Relaxed structures: amorphous SiO2/HfO2 with an oxide layer of 50% Ba and 50% Ho

Each slab has the added oxide between SiO2 below and HfO2 above. Learned potentials melted, quenched and relaxed it. DFT then relaxed only its middle, for up to 12 steps.

A slab (Ba4Hf24Ho4O106Si24), relaxed in r2SCAN:
162
Lattice="10.5 0 0 0 10.5 0 0 0 29" pbc="T T F"
O 1.267 0.123 5
O 0.49 7.967 5.105
O 6.557 0.323 5.195
O 2.345 2.781 5.172
O 9.202 10.196 5.241
O 3.813 0.568 5.312
O 9.549 5.747 5.493
Si 2.338 1.19 5.63
O 5.148 8.707 5.601
Si 0.176 9.542 5.572
O 1.743 5.409 5.657
O 7.135 4.186 5.818
O 4.388 4.452 5.885
Si 0.481 6.482 5.89
O 7.004 6.656 5.914
Si 5.132 10.328 5.857
Si 2.765 4.144 6.027
Si 7.849 10.387 6.125
Si 8.097 5.47 6.194
Si 6.256 7.944 6.532
Si 5.749 4.013 6.709
O 7.51 8.94 6.796
O 1.971 1.234 7.213
O 0.181 9.492 7.186
O 5.652 2.505 7.263
O 7.8 0.941 7.387
O 5.297 0.058 7.483
O 0.517 6.892 7.464
O 2.685 3.723 7.598
O 8.501 5.274 7.769
O 5.387 7.601 7.863
Si 6.307 1.23 8.034
O 5.978 4.854 8.099
Si 2.272 2.344 8.343
Si 0.326 8.301 8.255
Si 5.585 6.266 8.788
O 1.696 8.496 9.12
O 3.558 1.875 9.238
O 9.574 8.455 9.333
Si 8.174 5.226 9.384
O 1.185 2.838 9.482
O 4.171 6.127 9.499
O 6.503 1.052 9.584
O 6.921 6.359 9.735
O 7.624 3.709 9.868
O 9.479 5.552 10.172
Ba 9.568 1.545 10.714
Si 1.792 8.435 10.739
Si 4.018 2.172 10.783
O 5.159 3.341 10.835
O 2.323 5.061 10.911
Si 1.587 3.604 10.976
Si 3.603 6.074 11.011
Si 9.551 8.225 10.982
Si 6.242 0.613 11.143
O 0.52 7.51 11.248
Si 6.745 3.461 11.267
O 3.059 7.625 11.318
O 1.698 9.942 11.321
O 4.662 0.837 11.433
O 6.726 9.662 11.477
O 2.705 2.604 11.587
O 7.099 1.884 11.8
O 0.232 3.6 11.791
O 8.48 7.401 11.816
O 9.746 9.645 11.77
O 4.779 6.018 12.064
Ho 6.323 7.619 12.135
O 7.24 4.51 12.331
Ho 9.828 5.553 12.364
Si 0.674 10.004 12.685
O 0.289 0.966 13.158
O 1.28 8.901 13.648
O 1.186 5.666 13.823
O 5.287 8.324 13.829
Ho 3.178 7.719 14.063
O 8.857 5.629 14.214
O 2.643 3.253 14.453
O 5.223 2.347 14.723
Si 2.299 4.858 14.707
O 3.666 5.688 14.673
Ba 6.355 4.82 14.8
Ba 5.957 10.403 15.277
Ba 10.49 2.189 15.36
Si 3.826 2.614 15.44
Ho 10.092 6.16 15.769
O 3.217 1.232 16.099
O 2.803 8.131 16.076
O 1.546 4.768 16.166
O 8.358 0.998 16.348
O 8.709 7.742 16.36
O 4.045 3.646 16.702
O 9.039 4.51 16.731
Hf 2.79 4.686 17.9
O 3.955 6.342 17.938
O 6.657 9.761 17.901
Hf 2.858 0.884 18.038
O 6.674 6.217 17.976
O 1.366 6.412 18.014
Hf 7.884 8.003 18.048
Hf 2.797 8.054 17.962
O 4.056 9.736 17.96
O 1.469 9.886 18.002
O 1.792 2.736 18.064
Hf 8.037 0.856 18.208
O 7.127 2.828 18.244
Hf 8.1 4.716 18.403
O 9.059 9.492 18.846
O 9.815 1.378 19.041
O 9.056 6.615 18.951
O 4.369 1.312 19.308
O 4.35 4.342 19.384
O 9.71 4.282 19.549
Hf 5.308 6.288 19.52
Hf 5.389 9.715 19.549
Hf 0.565 2.809 19.644
Hf 0.308 9.936 19.605
Hf 5.658 2.83 19.653
Hf 0.325 6.185 19.66
O 4.186 8.03 19.763
O 1.695 4.606 20.017
O 1.211 8.091 20.037
O 6.712 8.058 20.007
O 1.644 1.012 20.106
O 6.803 0.954 20.086
O 6.794 4.626 20.14
O 0.378 2.803 21.735
O 5.624 2.809 21.74
O 0.369 6.307 21.738
O 5.621 6.303 21.725
O 0.371 9.797 21.74
O 5.624 9.799 21.733
O 2.902 2.801 21.934
O 8.15 2.805 21.928
O 2.895 6.303 21.927
O 8.148 6.306 21.937
O 2.899 9.801 21.928
O 8.149 9.806 21.941
Hf 1.786 1.051 22.22
Hf 7.037 1.055 22.224
Hf 1.785 4.552 22.218
Hf 7.034 4.556 22.218
Hf 1.781 8.052 22.222
Hf 7.036 8.054 22.219
Hf 4.37 2.803 23.323
Hf 9.621 2.805 23.317
Hf 4.372 6.302 23.31
Hf 9.619 6.304 23.326
Hf 4.37 9.8 23.316
Hf 9.622 9.804 23.327
O 0.415 1.054 23.69
O 3.224 1.05 23.747
O 5.663 1.052 23.691
O 0.414 4.556 23.69
O 3.223 4.554 23.744
O 5.664 4.559 23.691
O 8.473 4.553 23.747
O 5.663 8.049 23.686
O 0.413 8.055 23.7
O 3.223 8.052 23.743
O 8.475 1.061 23.752
O 8.472 8.055 23.752

A slab (Ba4Hf24Ho4O106Si24), relaxed in r2SCAN:
162
Lattice="10.5 0 0 0 10.5 0 0 0 30" pbc="T T F"
O 7.506 3.908 5.334
O 5.923 6.235 5.524
O 10.264 2.8 5.612
Si 8.931 3.667 6.121
Si 6.281 4.722 6.096
O 1.143 0.468 6.242
O 2.437 2.69 6.248
O 4.933 3.802 6.168
O 3.517 6.931 6.153
O 5.306 8.948 6.166
O 9.44 5.187 6.431
Si 5.055 7.336 6.39
O 4.754 1.205 6.46
Si 0.943 2.064 6.527
O 1.452 8.335 6.648
Si 3.985 2.627 6.797
O 1.377 5.684 6.973
Si 4.836 10.209 7.125
Si 2.263 7.018 7.156
Si 1.723 9.815 7.227
O 8.547 2.899 7.503
O 6.855 5.044 7.585
O 3.308 9.922 7.552
Si 10.419 5.594 7.652
O 5.298 7.05 7.977
O 0.447 2.175 8.097
O 3.798 2.827 8.401
O 10.167 6.987 8.428
O 5.816 10.239 8.43
Si 6.586 6.3 8.569
O 7.691 7.498 8.634
O 1.031 9.946 8.649
Si 9.658 3 8.682
O 2.628 7.058 8.737
O 10.247 4.505 8.834
Si 9.065 7.45 9.503
Si 5.134 10.182 9.947
O 9.133 2.301 10.027
Si 3.777 2.594 9.993
O 4.015 9.004 10.013
O 6.392 5.858 10.109
Si 2.975 7.767 10.146
O 9.571 8.864 10.079
Si 0.55 9.531 10.114
O 4.634 1.232 10.274
O 2.317 2.356 10.632
O 8.864 6.37 10.692
O 4.341 3.901 10.831
O 1.622 8.472 10.77
O 0.438 0.411 10.902
O 3.468 6.56 11.101
O 6.118 9.889 11.159
Si 9.851 1.533 11.32
Si 7.388 6.226 11.394
Si 3.625 5.089 11.807
O 0.143 2.763 12.034
Si 1.725 2.963 12.02
O 2.09 4.542 12.05
O 7.14 7.704 12.057
O 8.727 0.902 12.202
Ba 6.709 2.43 12.307
O 7.133 5.136 12.508
Si 6.226 9.014 12.576
O 4.305 5.205 13.231
O 4.954 8.243 13.186
O 2.354 2.318 13.381
O 6.924 10.027 13.588
O 0.748 0.172 13.719
Ho 9.146 9.937 13.898
O 10.265 7.933 14.024
Ho 5.975 6.37 14.112
Ba 2.458 8.274 14.068
O 7.994 2.834 14.345
O 9.497 5.335 14.326
Si 1.878 1.064 14.397
Si 9.326 6.918 14.828
O 7.803 7.461 14.847
O 3.115 0.124 14.868
Si 8.519 4.152 15.061
Ba 1.558 4.311 15.462
O 7.23 4.983 15.591
O 8.867 0.052 15.853
O 1.54 1.729 15.859
O 5.237 6.826 16.131
O 9.626 3.715 16.229
Ba 6.754 1.222 16.37
O 2.35 6.704 16.387
O 9.656 6.906 16.466
Hf 2.329 0.022 16.984
Ho 7.224 6.629 17.078
O 0.956 9.11 17.053
O 3.78 9.209 17.07
Hf 4.011 7.365 17.617
Ho 9.311 9.486 17.581
Hf 0.847 7.088 17.742
O 7.251 8.703 17.664
O 7.497 3.279 17.945
Hf 9.435 3.935 18.198
O 0.657 5.102 18.306
O 1.955 0.863 18.668
O 5.539 5.996 18.693
O 5.475 0.653 18.823
O 8.337 5.534 18.869
O 8.331 0.231 18.973
O 2.427 6.893 18.997
O 9.899 7.784 19.145
Hf 6.547 9.561 19.341
Hf 6.503 4.195 19.405
O 4.818 8.372 19.418
O 9.918 2.597 19.523
O 4.799 3.286 19.559
O 2.006 3.436 20.219
Hf 1.795 5.334 20.269
Hf 1.662 1.537 20.49
Hf 5.229 1.645 20.541
Hf 8.788 6.765 20.487
O 7.169 8.006 20.549
Hf 8.68 1.406 20.568
Hf 5.306 6.866 20.614
O 7.135 2.766 20.665
O 6.918 5.543 21.024
O 10.441 5.639 21.038
O 6.863 0.261 21.083
O 10.473 0.518 21.089
O 3.458 0.753 21.054
O 3.637 5.729 21.061
O 1.734 1.635 22.725
O 5.235 1.639 22.725
O 8.736 1.634 22.726
O 1.733 6.882 22.709
O 5.231 6.886 22.708
O 8.737 6.883 22.712
O 1.734 4.353 22.909
O 5.236 4.357 22.912
O 8.738 4.353 22.907
O 1.734 9.608 22.916
O 5.236 9.611 22.919
O 8.734 9.607 22.916
Hf 3.484 0.221 23.207
Hf 6.986 0.223 23.209
Hf 10.484 0.221 23.208
Hf 3.484 5.469 23.19
Hf 6.988 5.469 23.188
Hf 10.487 5.47 23.191
Hf 1.735 2.885 24.307
Hf 5.236 2.887 24.307
Hf 8.737 2.887 24.306
Hf 1.733 8.128 24.298
Hf 5.234 8.129 24.298
Hf 8.734 8.131 24.299
O 3.486 1.587 24.682
O 6.986 1.589 24.684
O 10.488 1.588 24.683
O 3.484 4.03 24.723
O 6.988 4.032 24.722
O 10.485 4.031 24.725
O 3.483 6.832 24.666
O 6.983 6.834 24.662
O 10.488 6.833 24.668
O 3.483 9.273 24.727
O 6.985 9.275 24.731
O 10.482 9.275 24.729

A slab (Ba4Hf24Ho4O106Si24), relaxed in r2SCAN:
162
Lattice="10.5 0 0 0 10.5 0 0 0 29" pbc="T T F"
O 0.204 5.249 5.007
O 2.096 7.242 5.14
O 9.776 2.42 5.261
O 7.37 8.236 5.345
O 7.091 1.838 5.407
O 10 7.893 5.362
O 4.869 7.239 5.476
O 8.949 10.359 5.471
Si 0.604 6.722 5.627
Si 10.411 3.842 5.843
Si 8.625 1.405 5.893
Si 8.78 8.806 5.943
O 4.255 3.054 6.012
Si 3.409 7.758 5.985
O 3.461 9.398 6.009
Si 6.324 7.329 6.197
Si 5.748 2.313 6.295
O 1.421 3.504 6.426
O 7.015 5.874 6.387
O 5.224 0.851 6.816
O 9.135 4.276 6.756
Si 2.862 2.906 6.933
Si 3.783 0.12 7.04
O 2.651 1.291 7.003
O 6.499 3.457 7.167
Si 7.624 4.631 7.211
O 0.657 6.54 7.245
O 8.755 1.414 7.536
O 3.221 7.095 7.463
O 8.639 8.682 7.592
O 6.136 8.044 7.661
Si 1.826 6.92 8.286
O 3.176 3.6 8.392
O 3.758 9.966 8.501
Si 7.291 8.768 8.551
O 7.843 4.937 8.774
O 7.026 10.352 8.799
Si 8.508 0.758 8.99
O 1.592 8.334 9.084
O 5.141 5.423 9.312
O 9.64 10.21 9.286
O 2.33 5.81 9.371
Si 3.605 4.748 9.465
Si 6.748 5.83 9.689
O 7.32 7.481 9.677
Si 2.865 9.315 9.694
O 8.678 1.93 10.173
O 3.86 8.328 10.48
O 0.883 2.823 10.63
O 3.507 3.858 10.819
Ho 0.036 9.153 10.762
O 2.033 10.178 10.752
Si 9.977 2.244 11.244
O 6.975 5.491 11.231
Si 2.163 3.285 11.627
O 10.329 0.719 11.848
Si 4.506 8.434 11.953
O 6.041 8.729 11.963
O 8.765 9.083 11.988
Ho 7.551 7.295 12.349
O 9.444 3.195 12.426
O 2.552 1.948 12.471
Ba 6.847 3.174 12.464
O 1.742 4.468 12.572
O 4.144 7.047 12.739
O 3.814 9.684 12.835
O 0.816 8.765 12.886
Hf 1.748 0.244 13.072
O 9.586 6.551 13.067
Hf 9.097 10.425 13.48
Si 10.439 7.725 13.832
O 7.523 0.986 13.884
Ho 0.262 4.685 14.004
O 6.365 6.617 14.136
Si 4.771 6.853 14.236
O 0.244 0.63 14.342
Si 4.081 9.765 14.481
O 9.357 8.69 14.649
O 0.89 6.834 14.775
O 2.622 10.274 14.891
O 5.967 3.285 15.028
O 4.392 8.255 15.023
O 5.267 0.12 15.085
O 3.971 5.78 15.121
O 9.294 4.125 15.527
Hf 6.589 1.539 15.683
O 1.716 4.163 15.839
Hf 4.474 4.103 16.167
O 8.454 1.794 16.29
Ba 7.9 6.205 16.347
O 3.652 2.372 16.515
Ho 2.007 6.276 16.586
Si 9.162 3.15 16.807
Ba 0.379 9.825 16.795
Hf 2.084 3.019 17.534
O 0.064 6.262 17.513
Ba 4.86 9.391 17.548
O 10.478 2.657 17.638
O 5.638 4.689 17.635
O 6.211 1.122 17.656
O 3.126 4.784 17.829
O 2.354 8.122 17.813
O 8.252 4.013 17.873
O 6.804 7.886 17.896
O 1.811 1.042 18.211
O 8.829 0.38 18.617
O 9.491 8.313 18.769
Si 10.232 6.876 18.954
O 3.638 2.81 19.326
Hf 7.199 1.16 19.36
Hf 4.614 4.673 19.386
Hf 10.345 1.325 19.51
O 8.934 6.137 19.623
Hf 7.608 7.939 19.587
O 3.811 6.486 19.709
O 3.668 9.812 19.747
Hf 7.978 4.363 19.836
Hf 2.681 8.02 19.769
Hf 2.838 1.097 19.957
O 8.727 2.53 20.038
O 6.26 3.13 20.03
O 0.977 6.768 19.993
O 6.669 9.808 20.05
O 6.483 6.08 20.087
O 1.172 2.667 20.166
O 0.997 10.17 20.152
O 4.718 1.107 21.732
O 9.97 1.109 21.731
O 4.718 4.608 21.734
O 9.969 4.607 21.728
O 4.719 8.107 21.73
O 9.968 8.113 21.73
O 1.998 1.112 21.925
O 7.247 1.105 21.931
O 1.997 4.611 21.927
O 7.245 4.604 21.927
O 1.996 8.113 21.922
O 7.246 8.109 21.929
Hf 0.883 2.861 22.213
Hf 6.132 2.854 22.217
Hf 0.883 6.362 22.211
Hf 6.133 6.356 22.216
Hf 0.88 9.862 22.212
Hf 6.132 9.857 22.216
Hf 3.466 1.109 23.317
Hf 8.72 1.106 23.319
Hf 3.469 4.609 23.318
Hf 8.72 4.606 23.314
Hf 3.466 8.11 23.314
Hf 8.719 8.109 23.317
O 2.321 2.861 23.742
O 4.763 2.857 23.691
O 7.573 2.857 23.744
O 10.014 2.86 23.687
O 2.323 6.362 23.738
O 4.765 6.361 23.69
O 7.575 6.356 23.739
O 10.015 6.361 23.684
O 2.316 9.861 23.741
O 4.757 9.857 23.684
O 7.568 9.858 23.749
O 10.01 9.862 23.686

A slab (Ba4Hf24Ho4O106Si24), relaxed in r2SCAN:
162
Lattice="10.5 0 0 0 10.5 0 0 0 29" pbc="T T F"
O 7.592 0.254 5.043
O 5.003 0.852 5.033
O 8.409 8.034 5.048
O 2.281 0.068 5.319
O 10.147 10.115 5.269
O 7.334 5.437 5.42
O 4.732 4.597 5.483
O 6.743 2.852 5.588
Si 8.635 9.6 5.57
Si 6.46 1.243 5.703
Si 3.574 0.929 5.831
O 3.147 2.494 5.786
O 2.041 4.934 5.756
O 9.927 5.965 5.853
Si 8.407 6.592 5.879
Si 6.264 4.363 6.038
Si 3.355 4.049 6.171
Si 0.918 10.482 6.217
Si 0.693 5.272 6.624
O 0.814 1.424 6.94
O 8.428 9.501 7.18
O 3.861 0.274 7.307
O 6.341 0.931 7.296
O 0.218 3.897 7.289
O 7.872 6.981 7.371
O 0.94 9.397 7.421
O 5.873 8.886 7.487
O 6.105 4.55 7.67
O 3.555 4.084 7.797
O 1.153 6.205 7.852
Si 7.405 8.448 7.875
Si 5.293 10.36 7.948
Si 0.314 2.493 8.03
O 9.287 2.164 8.423
Si 4.897 4.13 8.71
Si 0.627 9.481 9.026
O 1.29 2.499 9.32
O 5.374 2.735 9.364
Si 1.105 6.57 9.428
O 0.281 7.997 9.529
O 7.369 8.309 9.491
O 5.104 10.328 9.536
O 9.851 10.4 9.523
Si 9.116 1.321 9.818
O 4.76 5.236 9.822
O 1.962 10.02 9.756
O 2.676 6.889 9.88
Ba 8.269 5.299 10.025
O 7.549 1.286 10.155
O 0.188 5.552 10.198
Si 6.36 2.352 10.638
Si 3.989 6.36 10.691
Si 1.06 2.475 10.943
O 5.264 7.367 10.941
O 9.928 2.117 11.024
Si 6.758 8.094 11.03
Si 5.082 10.4 11.153
O 6.941 3.616 11.348
Si 2.084 10.164 11.383
O 5.373 1.433 11.588
O 1.6 3.78 11.647
O 1.814 1.248 11.687
O 6.323 9.511 11.712
O 7.97 7.374 11.784
O 3.669 9.9 11.774
O 3.436 5.714 12.052
O 1.053 9.231 12.134
Si 2.064 4.977 12.69
Ho 10.168 7.669 12.696
O 0.884 6.025 12.893
Ba 5.174 3.301 13.94
O 2.602 4.314 14.023
Ba 9.537 0.858 14.261
O 10.176 8.527 14.584
O 7.112 1.671 14.732
Ba 4.039 8.486 14.936
O 6.444 4.912 15.02
O 1.693 10.003 15.422
O 1.794 7.256 15.61
Si 0.859 8.593 15.746
O 0.508 3.069 15.956
Ho 2.119 4.986 16.074
O 8.586 10.328 16.239
Ho 2.054 1.549 16.255
O 3.552 3.184 16.323
O 4.722 6.507 16.301
O 5.077 10.34 16.268
Hf 6.878 0.813 16.398
Si 6.228 5.72 16.363
O 7.421 6.674 16.817
O 0.255 8.666 17.274
O 0.561 5.071 17.657
O 0.489 1.302 17.813
Hf 9.979 3.262 17.798
O 5.783 4.813 17.754
O 8.322 1.657 17.914
Ho 9.357 6.713 17.93
O 5.697 1.625 17.963
O 8.526 4.613 18.036
O 3.119 8.525 18.045
O 3.113 1.363 18.122
O 3.136 5.089 18.116
O 5.587 8.48 18.142
Hf 9.498 10.285 18.211
Hf 4.356 3.249 18.302
O 8.401 8.635 18.33
Hf 4.407 6.825 18.381
Hf 4.511 10.2 18.374
O 0.626 3.247 19.478
Hf 7.151 4.888 19.544
Hf 1.662 5.093 19.541
O 0.6 6.842 19.523
Hf 1.708 1.408 19.608
Hf 7.082 1.634 19.64
Hf 6.97 8.38 19.625
Hf 1.756 8.475 19.567
O 0.595 10.119 19.631
O 5.836 6.58 19.75
O 5.813 3.317 19.796
O 5.943 10.308 19.766
O 8.475 0.008 20.014
O 3.103 3.208 19.961
O 8.333 6.646 19.98
O 3.104 6.771 20.037
O 3.144 10.239 20.045
O 8.359 3.211 20.127
O 1.977 1.499 21.686
O 7.226 1.502 21.697
O 1.974 5.003 21.69
O 7.221 5.005 21.703
O 1.972 8.494 21.686
O 7.22 8.498 21.699
O 4.506 1.498 21.887
O 9.753 1.5 21.891
O 4.504 4.998 21.884
O 9.75 5 21.891
O 4.501 8.496 21.892
O 9.749 8.496 21.895
Hf 3.39 3.248 22.169
Hf 8.638 3.249 22.184
Hf 3.387 6.746 22.172
Hf 8.634 6.748 22.186
Hf 3.392 10.247 22.169
Hf 8.64 10.248 22.181
Hf 0.73 1.496 23.274
Hf 5.975 1.497 23.281
Hf 0.725 4.997 23.277
Hf 5.97 4.997 23.284
Hf 0.729 8.494 23.276
Hf 5.974 8.496 23.284
O 2.023 3.244 23.643
O 2.023 10.245 23.64
O 7.27 3.245 23.658
O 4.827 3.25 23.701
O 10.082 3.25 23.705
O 2.023 6.75 23.65
O 4.827 6.744 23.703
O 10.081 6.745 23.708
O 7.27 6.752 23.664
O 4.828 10.249 23.703
O 7.27 10.25 23.652
O 10.083 10.248 23.704

A slab (Ba4Hf24Ho4O106Si24), relaxed in r2SCAN:
162
Lattice="10.5 0 0 0 10.5 0 0 0 30" pbc="T T F"
O 1.678 7.81 5.418
O 2.26 10.498 5.651
O 1.025 2.388 5.861
O 1.518 5.007 5.916
O 9.948 6.637 5.883
O 4.038 8.484 6.07
O 7.526 5.428 6.189
Si 1.042 6.544 6.2
Si 2.509 8.99 6.176
Si 2.102 1.363 6.526
O 3.497 2.172 6.516
O 5.747 3.474 6.591
Si 0.705 3.779 6.636
O 9.637 4.157 6.609
O 5.216 6.1 6.551
O 5.687 0.768 6.676
Si 9.001 5.64 6.738
Si 6.244 4.941 7.037
Si 4.978 2.168 7.131
Si 4.938 7.596 7.079
O 6.199 8.6 7.351
O 2.074 9.091 7.729
O 1.365 6.654 7.799
Si 6.011 10.142 7.817
O 1.629 1.094 8.075
O 0.963 3.523 8.238
O 8.922 6.267 8.23
O 4.189 7.248 8.447
O 7.383 0.137 8.485
O 9.574 1.588 8.534
O 6.573 4.87 8.644
Si 1.471 7.997 8.724
O 4.911 2.234 8.774
O 4.709 10.22 8.843
Si 0.591 2.062 8.878
O 10.448 8.305 9.151
Si 8.236 1.189 9.353
Si 6.031 3.391 9.445
O 7.403 2.567 9.569
Si 9.373 7.056 9.561
Si 3.851 7.292 10.015
O 2.306 7.795 10.085
O 8.273 7.796 10.392
O 0.876 2.118 10.452
Si 4.655 10.022 10.462
O 10.197 6.028 10.563
O 4.038 5.895 10.736
O 4.809 8.376 10.74
O 8.559 0.624 10.838
O 5.46 3.812 10.895
O 5.997 0.129 11.113
O 3.341 0.004 11.18
O 2.869 3.683 11.56
Si 4.226 4.568 11.672
Si 1.448 2.897 11.757
Ba 10.306 9.295 11.824
Si 7.366 0.25 11.966
Si 10.305 5.584 12.136
O 0.41 4.059 12.239
Ba 6.801 7.171 12.235
O 7.863 9.449 12.695
O 0.88 6.606 12.832
O 7.195 1.538 12.915
O 1.549 1.819 12.934
O 8.922 5.561 12.947
O 4.601 5.096 13.148
Ho 3.019 0.28 13.278
O 4.543 2.038 13.434
O 1.823 8.913 13.572
Si 6.071 2.22 13.867
O 6.684 3.722 14.062
Si 1.195 7.547 14.181
O 10.119 8.018 14.567
Ba 2.449 3.646 14.763
Ho 8.838 4.24 14.838
O 5.995 7.317 14.846
Hf 5.745 5.294 14.996
O 3.875 10.319 15.185
O 6.14 1.476 15.359
O 1.871 6.736 15.368
O 8.217 9.63 15.65
O 8.917 2.386 15.86
O 0.216 4.503 15.927
Si 9.401 8.555 15.907
Si 4.876 0.661 16.071
O 4.553 4.361 16.126
O 7.392 5.151 16.165
O 1.447 1.837 16.329
Hf 6.618 8.381 16.406
O 8.485 7.413 16.712
O 4.11 1.685 17.045
O 10.484 8.963 17.035
O 5.725 10.104 16.965
Ho 7.761 0.992 17.107
Hf 0.009 2.808 17.112
Ho 1.418 5.938 17.465
O 5.98 7.086 17.728
Ba 2.243 10.132 17.728
Hf 4.846 3.344 17.943
O 9.644 1.276 18.224
Hf 7.911 5.791 18.174
O 8.926 4.116 18.301
O 2.794 7.456 18.258
O 7.813 9.487 18.341
O 6.544 2.322 18.432
O 3.347 4.849 18.355
O 1.027 3.928 18.583
O 10.091 6.513 18.572
O 6.14 4.838 18.827
Hf 9.594 8.428 18.842
Hf 4.401 6.694 19.055
O 7.967 7.418 19.755
O 0.281 9.717 19.753
O 4.359 2.867 19.868
O 4.959 8.446 19.898
Hf 9.974 4.09 20.135
Hf 6.821 8.94 20.119
Hf 9.781 0.974 20.16
Hf 2.666 4.029 20.159
Hf 6.761 3.46 20.254
O 0.722 2.336 20.474
O 8.479 2.522 20.455
O 8.074 5.005 20.62
O 4.157 5.473 20.689
O 8.035 10.45 20.743
O 1.077 5.203 20.761
O 2.791 3.956 22.338
O 6.293 3.957 22.339
O 9.793 3.958 22.341
O 2.793 9.207 22.327
O 6.29 9.209 22.327
O 9.793 9.212 22.325
O 2.792 1.233 22.521
O 6.292 1.233 22.525
O 9.792 1.238 22.523
O 2.793 6.48 22.532
O 6.293 6.481 22.531
O 9.793 6.483 22.521
Hf 1.041 0.118 22.809
Hf 4.541 0.117 22.807
Hf 8.042 0.12 22.808
Hf 1.042 5.366 22.822
Hf 4.542 5.367 22.823
Hf 8.043 5.366 22.823
Hf 2.792 2.699 23.917
Hf 6.292 2.699 23.919
Hf 9.793 2.699 23.921
Hf 2.793 7.955 23.914
Hf 6.293 7.955 23.913
Hf 9.793 7.954 23.908
O 1.042 1.55 24.34
O 8.042 1.55 24.341
O 4.54 1.55 24.337
O 1.043 3.992 24.294
O 4.541 3.992 24.292
O 8.041 3.992 24.295
O 1.038 6.805 24.343
O 4.543 6.805 24.346
O 8.046 6.806 24.343
O 1.041 9.245 24.279
O 4.54 9.246 24.281
O 8.039 9.245 24.277

A slab (Ba4Hf24Ho4O106Si24), relaxed in r2SCAN:
162
Lattice="10.5 0 0 0 10.5 0 0 0 30" pbc="T T F"
O 0.426 2.668 5.421
O 3.056 2.138 5.543
O 5.72 2.302 5.486
O 8.345 2.953 5.574
O 6.562 4.777 6.052
Si 6.883 3.196 6.181
Si 4.426 1.811 6.334
Si 9.728 3.36 6.282
Si 1.737 2.535 6.377
O 10.031 4.957 6.407
O 4.343 6.039 6.376
O 3.531 8.483 6.454
O 1.696 6.511 6.555
O 4.562 0.267 6.71
Si 3.181 6.99 6.956
O 1.871 3.975 7.145
Si 5.746 5.693 7.101
Si 0.891 5.282 7.247
O 1.403 1.349 7.453
O 6.633 6.939 7.589
Si 4.098 9.515 7.577
O 4.299 2.592 7.757
O 6.863 2.815 7.776
O 9.836 2.84 7.836
O 9.449 0.381 8.311
Si 0.095 1.511 8.408
O 5.412 4.876 8.462
O 5.341 8.984 8.466
Si 5.512 3.273 8.576
O 3.284 7.019 8.591
O 7.892 8.933 8.638
O 2.936 9.624 8.729
O 0.522 5.616 8.785
Si 6.588 8.017 8.793
Si 8.498 10.186 9.394
O 8.372 6.586 9.484
Si 3.883 8.222 9.591
O 7.171 0.575 9.725
Si 9.671 5.781 9.791
O 0.225 1.973 9.977
O 5.675 2.698 10.112
O 5.574 7.553 10.107
O 9.362 4.225 10.188
O 9.408 9.875 10.663
Si 6.809 1.69 10.824
Si 9.701 2.901 10.975
O 10.481 6.284 11.127
O 3.525 8.486 11.152
Ba 2.408 2.212 11.346
O 8.216 2.303 11.311
O 1.624 10.436 11.422
O 6.184 1.015 12.13
Si 2.741 9.62 12.14
Si 9.212 9.416 12.202
Ho 6.079 7.559 12.331
O 7.821 8.611 12.259
O 0.019 2.94 12.356
O 3.82 0.32 12.564
O 7.068 5.69 12.603
Si 0.067 6.733 12.624
O 10.334 8.329 12.754
O 9.369 0.123 13.234
O 1.547 6.32 13.185
Si 5.291 0.297 13.292
O 2.497 8.826 13.508
O 9.562 6.018 13.727
O 5.603 9.287 13.708
Si 7.97 5.517 13.891
Ho 9.464 2.06 14.218
Si 2.327 7.371 14.219
O 5.275 1.367 14.532
O 3.763 6.756 14.549
O 8.177 4.047 14.611
O 7.289 6.358 15.123
O 7.854 1.05 15.298
O 1.204 7.56 15.379
Ba 9.536 9.123 15.449
O 0.076 0.851 15.776
Si 6.391 1.426 15.775
O 0.412 3.324 15.753
Ho 0.44 5.526 15.897
Ba 3.808 3.782 16.197
Ba 5.107 8.016 16.235
O 6.323 2.944 16.373
Hf 7.38 4.728 16.529
Si 0.663 2.018 16.728
O 5.817 0.338 16.845
O 2.217 5.504 16.999
O 9.143 5.691 16.997
O 2.227 1.826 17.105
O 5.7 5.568 17.097
O 10.352 2.004 18.195
O 4.125 9.554 18.645
O 7.58 4.384 18.667
O 0.469 7.108 18.671
O 7.678 9.644 18.72
Ho 2.428 0.476 18.845
O 4.045 6.949 18.761
O 0.393 9.923 18.826
Hf 5.824 0.271 18.853
O 3.913 4.419 18.855
O 0.455 4.584 18.858
Hf 2.209 5.83 18.949
O 7.418 6.908 18.854
Hf 5.664 5.746 19.139
Hf 9.3 5.914 19.051
Hf 9.177 0.539 19.215
O 7.297 1.643 19.23
O 4.479 1.647 19.363
O 2.065 2.075 20.236
Hf 0.464 3.238 20.298
Hf 7.643 3.253 20.337
Hf 7.49 8.33 20.335
Hf 3.978 8.351 20.317
Hf 0.538 8.465 20.27
Hf 3.791 3.194 20.378
O 2.227 7.279 20.482
O 9.352 2.03 20.601
O 9.283 7.329 20.55
O 5.775 4.246 20.715
O 5.713 7.19 20.655
O 5.808 9.779 20.722
O 2.192 4.559 20.799
O 9.194 4.593 20.761
O 2.309 9.762 20.765
O 9.216 9.823 20.825
O 0.495 8.627 22.445
O 3.996 8.628 22.446
O 7.5 8.622 22.447
O 0.495 3.375 22.456
O 3.997 3.376 22.452
O 7.505 3.373 22.456
O 0.495 0.654 22.639
O 3.999 0.654 22.641
O 7.498 0.65 22.637
O 0.493 5.901 22.647
O 3.994 5.9 22.649
O 7.497 5.9 22.648
Hf 2.243 4.786 22.938
Hf 5.745 4.788 22.939
Hf 9.245 4.783 22.942
Hf 2.245 10.039 22.925
Hf 5.747 10.037 22.929
Hf 9.246 10.033 22.925
Hf 0.495 2.119 24.035
Hf 3.998 2.122 24.034
Hf 7.498 2.116 24.035
Hf 0.494 7.375 24.031
Hf 3.993 7.376 24.032
Hf 7.496 7.373 24.034
O 2.247 3.413 24.409
O 5.745 3.414 24.409
O 9.246 3.41 24.417
O 2.242 8.667 24.398
O 5.742 8.668 24.404
O 9.246 8.665 24.403
O 2.246 0.972 24.454
O 5.75 0.972 24.457
O 9.244 0.967 24.455
O 2.243 6.226 24.462
O 5.745 6.228 24.461
O 9.243 6.224 24.465
